Relaxed structures: amorphous Ta50Bi44Pb6 oxide

A learned potential made each cell by melting and quenching, and DFT then relaxed it at 0 K.

A cell of the glass, with its volume free (Bi15O67Pb2Ta17), relaxed in r2SCAN+rVV10:
101
Lattice="11.7763 0 0 0 11.7763 0 0 0 11.7763" pbc="T T T"
O 2.77 0.655 0.019
O 11.345 4.793 0.143
Bi 11.734 7.45 0.106
O 5.606 0.887 0.248
O 4.304 9.257 0.329
Ta 5.62 10.732 0.342
O 9.97 9.051 0.355
Bi 6.835 5.915 0.46
O 11.519 2.16 0.607
Ta 3.064 5.248 0.745
O 3.33 3.228 0.911
Ta 10.144 3.447 0.883
O 1.609 9.421 0.892
O 8.361 2.533 0.972
O 4.746 5.933 1.089
O 9.917 11.547 1.061
O 7.144 10.388 1.226
Bi 0.262 0.168 1.341
Ta 3.872 1.481 1.35
O 9.215 5.137 1.652
O 4.352 11.149 1.941
Ta 3.148 9.558 2.016
Bi 7.372 1.138 2.304
O 2.108 5.155 2.371
O 7.186 7.013 2.367
Bi 9.351 9.77 2.474
O 5.327 1.942 2.694
O 2.605 1.34 2.76
O 10.39 3.046 2.823
O 3.704 8.085 2.919
O 9.815 7.62 3.098
O 11.35 10.284 3.129
Ta 8.727 6.117 3.153
O 2.124 10.363 3.428
Bi 1.426 3.421 3.454
O 9.1 0.179 3.717
Bi 5.08 6.464 3.762
O 11.726 0.959 3.935
O 7.158 4.981 3.909
O 7.982 2.44 4.047
Ta 9.963 1.778 4.159
O 3.404 3.357 4.219
Bi 4.067 1.314 4.593
Ta 0.68 10.942 4.577
O 9.659 5.381 4.722
Pb 1.18 7.023 5.092
Ta 6.905 3.59 5.23
O 6.114 7.655 5.157
O 3.418 6.243 5.334
O 2.301 0.067 5.453
O 1.402 4.46 5.456
O 5.245 4.521 5.578
O 0.397 9.443 5.641
O 10.213 2.479 5.868
O 5.998 1.956 6.003
Ta 3.252 4.442 6.021
O 0.115 0.16 6.527
O 7.955 4.291 6.521
O 3.509 2.48 6.586
Ta 9.587 5.656 6.607
O 11.032 6.825 6.631
Bi 6.225 6.684 6.979
O 8.347 6.959 7.021
O 9.027 0.158 7.247
O 1.641 7.578 7.337
Ta 2.01 0.143 7.384
O 3.901 0.195 7.726
Bi 10.588 1.429 7.66
Bi 11.651 8.769 7.74
Ta 5.06 1.794 7.782
O 3.373 4.913 7.875
O 5.849 3.586 8.203
O 10.03 4.593 8.157
O 6.135 8.464 8.235
O 1.573 10.33 8.239
Bi 7.794 10.816 8.516
O 6.437 0.826 8.575
O 1.38 1.428 8.574
Bi 2.271 6.678 9.177
O 9.778 9.737 9.335
O 3.979 2.489 9.387
O 0.715 4.117 9.385
Ta 4.732 4.427 9.494
O 4.858 6.377 9.512
O 3.45 8.522 9.581
Ta 10.85 4.742 9.898
Ta 5.338 8.355 9.9
O 10.854 6.603 10.029
O 0.761 8.491 10.125
O 5.844 10.232 10.265
Bi 1.989 2.497 10.38
O 8.523 11.746 10.406
Pb 7.453 2.232 10.514
Bi 2.115 10.117 10.495
O 3.103 4.578 10.632
O 9.559 3.511 10.705
O 5.935 4.189 10.896
O 0 11.253 10.895
Ta 9.99 10.595 10.978
O 6.6 7.666 11.122
O 2.067 6.645 11.773

A cell of the glass, with its volume free (Bi15O67Pb2Ta17), relaxed in r2SCAN+rVV10:
101
Lattice="11.5535 0 0 0 11.5535 0 0 0 11.5535" pbc="T T T"
O 11.247 8.077 0.201
O 1.565 4.585 0.405
Bi 5.622 2.232 0.831
Bi 2.189 2.499 0.876
Bi 3.686 9.442 0.897
Bi 3.677 6.093 1.183
O 10.322 10.534 1.348
Ta 11.513 4.947 1.409
O 5.033 7.829 1.445
O 4.062 3.497 1.523
O 2.271 7.969 1.541
O 8.835 7.657 1.847
O 8.301 0.995 1.945
Bi 7.039 9.022 1.961
O 1.733 10.757 2.206
O 0.172 3.354 2.287
O 9.555 5.063 2.314
Bi 0.487 8.639 2.443
O 0.429 6.316 2.57
O 6.191 2.711 2.842
Ta 9.627 11.384 2.843
O 3.873 1.351 2.863
O 5.081 5.222 2.978
Bi 8.468 2.79 3.127
Ta 8.792 6.402 3.348
O 10.383 1.543 3.408
O 4.029 9.932 3.398
O 6.997 7.438 3.543
O 8.11 10.33 3.479
Ta 2.813 11.517 3.522
Ta 4.45 3.365 3.726
O 2.653 3.655 3.862
O 10.839 10.519 4.117
O 1.408 0.985 4.371
O 7.613 5.216 4.374
Bi 0.362 2.819 4.454
Ta 5.723 6.223 4.465
O 1.671 8.414 4.521
O 4.199 7.279 4.562
O 9.987 6.801 4.681
O 8.187 1.426 4.932
Pb 6.481 11.43 4.88
O 9.642 3.699 5.237
Bi 0.689 6.436 5.219
Ta 3.421 8.981 5.17
O 4.873 2.214 5.286
O 5.087 4.631 5.396
O 2.899 10.844 5.4
O 5.294 9.39 5.794
Bi 0.328 11.017 5.899
O 10.846 1.403 6.171
O 6.58 6.93 6.251
Ta 9.13 2.134 6.439
Bi 8.524 5.146 6.487
O 7.318 3.36 6.677
O 11.54 7.802 6.727
O 7.584 10.172 6.663
O 1.122 4.996 6.77
Ta 5.27 3.203 6.947
O 3.08 8.53 6.989
Ta 6.482 8.645 7.048
O 10.187 10.169 6.969
O 3.451 3.301 7.533
O 8.628 0.827 7.777
O 9.652 3.58 7.777
O 5.585 1.639 7.952
Ta 8.967 10.289 8.283
O 1.024 0.942 8.424
O 5.667 4.646 8.383
Ta 0.087 7.724 8.541
O 7.917 8.526 8.467
Bi 2.033 4.69 8.608
O 5.275 8.727 8.554
Bi 3.256 1.112 8.759
O 1.836 6.999 8.827
O 10.744 6.094 8.976
Ta 3.064 8.817 8.957
O 1.154 9.339 9.065
O 7.251 10.759 9.349
O 0.263 3.453 9.365
O 10.195 8.882 9.427
O 3.421 10.586 9.373
Pb 7.309 1.469 9.539
Ta 11.279 1.56 9.637
Ta 9.899 4.335 9.599
O 8.179 5.07 9.56
O 10.131 11.431 9.597
Ta 6.122 5.253 10.1
O 9.585 2.528 10.193
Ta 6.572 9.11 10.172
O 6.567 7.114 10.424
O 3.51 8.149 10.631
O 3.464 1.975 10.733
O 4.39 5.463 10.762
Bi 11.449 10.161 10.974
O 0.534 1.184 11.203
Bi 9.322 7.344 11.17
O 6.553 3.891 11.368
O 10.392 4.99 11.39
O 8.098 9.127 11.362
O 5.66 10.074 11.418

A cell of the glass, with its volume free (Bi15O67Pb2Ta17), relaxed in r2SCAN+rVV10:
101
Lattice="11.4555 0 0 0 11.4555 0 0 0 11.4555" pbc="T T T"
O 5.981 0.744 0.32
O 6.488 3.455 0.26
O 7.335 8.402 0.271
O 10.899 10.847 0.356
O 4.335 8.216 0.511
Bi 11.334 2.859 0.744
O 3.388 5.35 0.728
O 6.061 6 0.701
O 0.061 5.003 0.872
Ta 5.014 4.477 1.079
Bi 9.372 9.579 1.271
Ta 1.125 10.681 1.374
Ta 5.994 7.965 1.499
Bi 2.606 7.328 1.702
O 10.938 7.564 1.677
Bi 8.259 5.242 1.759
O 1.425 0.848 2.229
Bi 7.299 1.428 2.205
O 2.281 9.455 2.159
O 6.09 9.608 2.41
O 8.695 11.307 2.425
O 9.519 3.406 2.476
O 5.641 4.236 2.85
O 7.134 6.932 2.847
O 11.067 9.782 2.793
O 4.475 7.367 2.959
O 3.693 2.538 3.25
O 9.513 6.279 3.6
Ta 10.856 7.741 3.625
O 8.955 8.69 3.648
O 1.065 6.847 3.705
O 6.007 0.855 3.81
Ta 10.246 2.905 4.146
O 3.387 5.187 4.113
Bi 2.159 1.391 4.163
O 0.51 3.794 4.233
O 11.085 1.22 4.345
O 8.525 1.73 4.31
Bi 5.506 10.31 4.399
Bi 9.713 10.811 4.45
Ta 4.613 3.629 4.519
O 3.213 10.955 4.605
Ta 7.968 7.254 4.682
Ta 4.47 6.766 4.777
O 6.144 7.743 5.083
O 11.192 8.942 5.185
O 6.334 3.113 5.275
Bi 1.388 5.495 5.351
O 7.391 10.941 5.57
Ta 7.195 1.443 5.714
O 9.643 3.725 5.692
O 5.17 5.262 5.734
O 3.108 7.534 5.706
O 8.181 5.817 5.949
O 10.866 6.599 5.855
O 3.681 2.763 5.955
O 8.651 8.419 6.073
Bi 2.421 9.958 6.329
O 5.504 1.045 6.782
Ta 9.86 5.196 7.005
Ta 10.33 8.498 6.973
O 4.469 9.458 6.957
O 10.707 10.408 7.103
O 8.292 1.652 7.192
Bi 0.645 2.305 7.16
O 2.55 0.455 7.292
O 0.166 4.444 7.288
Pb 6.438 4.74 7.525
Ta 3.99 1.707 7.738
O 5.945 6.964 7.941
O 0.614 8.289 8.043
O 9.729 6.804 8.092
O 2.356 2.836 8.234
Pb 7.275 10.759 8.2
O 9.083 4.076 8.369
Ta 4.667 8.213 8.367
O 9.092 9.254 8.556
O 10.833 1.614 8.669
O 4.785 3.159 8.799
O 3.267 6.78 8.765
Ta 9.041 2.281 9.23
Bi 10.73 10.749 9.337
O 4.502 0.731 9.448
Ta 1.729 7.694 9.413
O 3.036 9.204 9.367
O 7.15 2.216 9.466
O 5.732 9.186 9.537
O 8.89 0.301 9.654
Bi 8.277 7.52 9.787
O 0.731 6.061 9.86
Bi 2.613 4.188 9.997
Ta 5.589 2.105 10.535
O 1.156 2.887 10.599
O 10.145 8.176 10.611
O 9.574 2.846 10.915
Bi 4.144 10.374 10.939
O 1.29 8.033 11.256
O 2.088 11.002 11.271
O 4.072 3.053 11.375
O 9.212 5.99 11.398
Ta 11.09 6.614 11.442

A cell of the glass, with its volume free (Bi15O67Pb2Ta17), relaxed in r2SCAN+rVV10:
101
Lattice="11.5707 0 0 0 11.5707 0 0 0 11.5707" pbc="T T T"
Bi 6.493 10.337 0.069
Ta 2.805 6.057 0.157
Ta 11.177 5.768 0.602
O 4.356 10.375 0.604
O 6.261 2.81 0.662
Bi 2.539 0.241 0.996
O 9.72 0.62 0.987
Bi 5.865 4.992 1.104
O 1.356 5.058 1.067
O 0.532 9.691 1.143
Ta 11.031 2.126 1.212
O 3 7.8 1.187
O 10.578 3.97 1.298
O 1.34 2.221 1.506
O 5.86 8.417 1.454
Ta 8.498 7.329 1.567
O 6.738 0.084 1.713
O 4.134 1.456 1.776
O 3.856 5.509 1.764
O 8.51 9.184 1.805
Ta 4.188 8.941 2.002
O 10.174 6.467 2.138
Ta 5.918 1.879 2.487
O 2.721 10.371 2.635
O 7.415 6.308 2.658
Bi 8.753 11.349 2.748
Bi 2.758 3.492 2.93
O 5.653 3.788 2.942
O 10.76 1.972 3.088
O 7.812 1.847 3.163
Bi 1 9.307 3.386
O 11.409 11.013 3.643
O 1.194 4.682 3.874
O 4.198 8.543 3.867
O 1.974 1.57 4.085
O 5.384 1.432 4.257
Pb 5.506 5.903 4.33
Bi 10.624 4.489 4.45
Ta 0.245 1.114 4.531
O 3.563 4.529 4.856
O 7.475 11.046 4.937
O 2.19 7.313 5.057
O 9.675 0.982 5.416
Bi 7.493 1.698 5.353
O 1.875 9.915 5.409
O 11.45 2.835 5.471
Ta 2.079 5.533 5.52
Ta 3.527 8.839 5.729
O 0.205 5.488 6.021
O 4.564 10.369 5.951
O 9.094 3.599 6.085
O 9.449 6.393 6.098
O 7.013 8.268 6.141
O 9.779 9.307 6.089
Ta 8.002 9.814 6.247
Bi 3.963 0.826 6.275
O 6.707 5.345 6.333
O 4.608 7.302 6.303
O 0.395 0.695 6.443
Bi 11.056 7.606 6.786
Ta 8.414 5.123 7.044
Ta 10.362 1.877 7.054
O 5.864 1.012 7.242
O 2.592 5.492 7.357
Ta 6.062 7.138 7.586
O 2.793 8.773 7.594
Bi 1.162 10.504 7.618
O 8.552 1.567 7.727
O 7.735 10.526 7.94
O 2.869 0.013 8.039
O 11.156 3.373 7.961
O 7.89 6.772 8.246
O 3.696 3.219 8.644
O 5.274 5.716 8.567
Ta 7.04 0.729 8.733
O 10.778 0.697 8.687
O 8.632 4.308 8.692
O 10.599 7.732 8.84
O 5.738 8.492 8.778
Ta 3.544 5.004 8.948
Bi 3.702 9.153 9.514
O 6.726 2.479 9.555
Bi 0.411 3.427 9.843
Bi 8.732 8.067 9.818
O 5.679 11.515 9.894
O 1.894 5.097 10.018
O 1.458 9.582 9.966
O 3.458 7.099 10.168
O 8.263 0.283 10.281
Ta 10.162 0.34 10.451
O 10.661 5.055 10.519
O 10.303 10.007 10.487
Pb 4.64 2.142 10.569
Bi 8.215 3.694 10.62
O 9.971 2.434 10.766
O 4.171 4.733 10.973
Ta 0.192 8.858 11.138
O 0.255 0.897 11.304
O 7.81 6.715 11.48
O 0.974 7.097 11.453
O 10.167 7.594 11.531

A cell of the glass, with its volume free (Bi15O67Pb2Ta17), relaxed in r2SCAN+rVV10:
101
Lattice="11.4491 0 0 0 11.4491 0 0 0 11.4491" pbc="T T T"
O 4.872 2.636 0.079
Bi 1.307 10.345 0.29
O 9.229 4.117 0.38
Bi 5.269 10.207 0.571
Ta 8.714 5.838 0.784
O 1.417 5.898 0.76
Ta 8.827 9.465 0.791
O 4.281 5.725 0.878
O 3.263 11.144 0.949
O 1.729 8.339 1.058
Ta 5.731 6.736 1.259
Bi 9.699 2.241 1.395
Pb 1.602 3.567 1.387
O 8.003 7.828 1.372
O 10.333 6.558 1.526
O 7.426 10.432 1.676
O 10.106 10.594 1.681
O 4.69 8.377 1.809
Ta 5.212 2.322 1.851
O 7.109 2.388 2.015
Ta 0.669 7.039 2.135
O 7.304 5.503 2.151
O 1.213 0.009 2.255
O 5.178 0.483 2.55
O 3.35 2.196 2.595
O 11.337 2.59 2.708
Ta 2.991 0.277 2.913
O 5.328 3.881 2.987
O 9.08 3.787 3.138
O 0.087 8.596 3.255
O 5.513 6.794 3.36
O 2.533 7.246 3.444
O 3.535 9.985 3.451
Ta 7.268 3.815 3.576
O 0.424 5.849 3.655
Ta 4.094 8.208 3.701
Bi 11.109 10.771 3.695
Bi 7.158 11.247 3.734
Bi 7.553 7.238 4.186
O 6.293 9.264 4.181
Bi 3.475 4.299 4.426
O 2.143 0.509 4.595
Bi 10.983 3.632 4.583
O 7.053 2.336 4.721
O 8.964 10.073 4.675
O 7.186 5.135 4.984
O 10.37 1.542 5.243
O 1.655 3.29 5.161
Bi 0.542 7.459 5.244
O 4.466 2.545 5.414
O 9.778 7.573 5.646
O 4.168 8.525 5.606
O 5.916 11.305 5.715
O 11.392 9.714 5.923
O 4.432 5.31 6.017
O 6.462 7.426 6.061
Ta 5.772 9.402 6.224
Bi 2.43 1.612 6.395
Ta 6.027 1.954 6.439
Ta 9.458 9.345 6.369
O 1.426 5.884 6.741
O 9.719 3.519 6.877
Ta 6.084 5.602 6.88
O 7.62 9.448 7.025
O 7.906 1.454 7.09
Ta 9.869 1.55 7.059
O 6.273 3.667 7.259
O 2.735 10.832 7.252
O 0.463 1.043 7.439
O 9.767 11.012 7.484
O 5.011 1.174 7.817
O 7.858 5.861 7.847
O 5.147 9.775 7.971
Bi 0.721 10.385 7.975
O 10.048 8.428 8.219
O 1.151 3.45 8.339
O 5.329 6.329 8.44
Ta 1.235 5.328 8.45
Bi 8.972 4.264 8.726
O 10.768 5.526 8.913
Ta 3.85 11.055 8.882
Pb 7.397 11.18 8.855
O 10.235 2.135 8.978
O 2.752 1.238 9.179
O 2.847 5.291 9.472
O 1.042 7.213 9.475
Bi 6.892 7.375 9.508
Ta 0.64 1.964 9.678
Bi 3.88 3.123 9.655
Ta 10.608 7.509 9.691
O 0.451 0.112 9.912
O 2.844 9.879 9.928
O 5.298 11.39 10.122
O 9.092 6.579 10.449
O 8.037 9.766 10.607
O 2.094 2.969 10.733
Bi 2.901 7.027 10.978
O 5.452 7.971 11.088
O 10.515 8.73 11.119
O 6.897 5.934 11.214
O 11.329 2.357 11.4

A cell of the glass, with its volume free (Bi15O67Pb2Ta17), relaxed in r2SCAN+rVV10:
101
Lattice="11.6873 0 0 0 11.6873 0 0 0 11.6873" pbc="T T T"
Bi 1.489 7.468 0.047
O 0.489 5.249 0.196
O 3.897 8.25 0.246
O 8.689 7.39 0.486
Ta 6.835 1.923 0.591
Bi 10.041 9.029 0.664
O 2.594 0.095 0.884
O 3.191 4.837 1.031
Bi 10.157 1.396 1.072
O 5.454 1.261 1.748
O 5.868 4.011 1.898
O 11.204 7.202 1.932
O 8.074 2.324 2.01
O 9.459 5.01 1.977
O 6.234 8.124 1.956
Ta 4.29 8.442 2.005
O 2.417 9.247 2.205
O 9.931 11.225 2.308
Ta 4.289 4.888 2.606
Ta 2.807 11.154 2.573
O 3.787 6.815 2.777
O 4.599 10.253 2.796
O 9.253 8.62 2.872
Ta 10.015 6.549 3.237
Bi 7.501 4.1 3.302
O 7.307 10.282 3.272
O 1.162 11.326 3.404
Bi 0.428 9.17 3.463
O 8.092 6.549 3.642
Ta 7.29 8.312 3.557
Bi 5.8 0.495 3.73
O 3.359 3.813 3.703
O 3.584 0.747 3.892
Ta 9.13 10.644 3.891
O 5.635 5.479 4.02
O 10.442 5 4.327
O 6.234 2.654 4.676
O 10.827 7.57 4.738
O 5.926 8.049 4.78
O 8.639 0.375 4.936
Bi 2.091 2.119 4.868
O 1.911 8.717 4.856
O 10.769 10.236 4.955
O 11.246 2.496 5.236
O 8.472 9.034 5.234
Ta 5.325 6.335 5.728
Ta 10.182 3.99 5.929
O 3.736 7.152 6.112
O 8.522 5.054 6.294
Ta 10.182 8.787 6.323
O 1.364 0.621 6.387
Ta 5.486 2.658 6.423
O 5.642 0.676 6.472
Bi 10.759 0.792 6.498
O 3.571 2.347 6.481
O 5.087 4.59 6.454
Ta 2.124 8.187 6.621
O 9.158 2.531 6.818
Bi 7.279 10.87 6.995
O 6.564 6.779 7.088
O 0.294 8.867 7.098
O 11.319 4.632 7.158
O 1.667 6.557 7.446
O 9.529 10.119 7.437
O 9.753 7.262 7.456
Bi 3.104 0.232 7.646
O 3.01 9.536 7.568
Ta 8.247 6.201 7.829
O 6.484 2.864 8.012
O 10.959 1.624 8.545
O 6.297 10.121 8.746
O 7.967 0.309 8.755
Bi 0.323 5.834 8.836
Bi 8.499 2.541 8.91
O 8.665 4.859 9.038
O 1.912 1.115 9.358
O 7.677 7.365 9.388
Pb 0.111 9.935 9.431
O 0.949 3.843 9.52
Pb 5.596 4.751 9.721
Bi 4.091 8.998 9.702
O 3.79 11.058 9.768
Ta 0.27 1.996 10.085
O 1.968 8.923 10.148
O 2.237 6.088 10.198
O 3.749 3.619 10.301
Ta 7.202 10.94 10.256
O 11.244 8.064 10.737
O 8.602 9.762 10.816
O 6.023 0.578 10.978
Bi 3.557 1.145 10.977
O 10.42 2.996 11.043
O 6.813 3.271 11.004
O 11.349 0.485 11.146
Ta 7.153 7.791 11.123
O 6.111 9.441 11.121
Ta 2.201 4.303 11.152
O 6.02 6.405 11.371
O 1.578 2.54 11.619
Bi 10.071 5.132 11.639
O 8.356 0.777 11.656
